Relaxed crystal structures

KGaGe (P63/mmc), relaxed in r2SCAN:
{"group": "P6_3/mmc", "cell": {"a": 4.218, "c": 10.861}, "sites": [["K", "2a", 0, 0, 0], ["Ga", "2c", "1/3", "2/3", 0.25], ["Ge", "2d", "1/3", "2/3", 0.75]]}
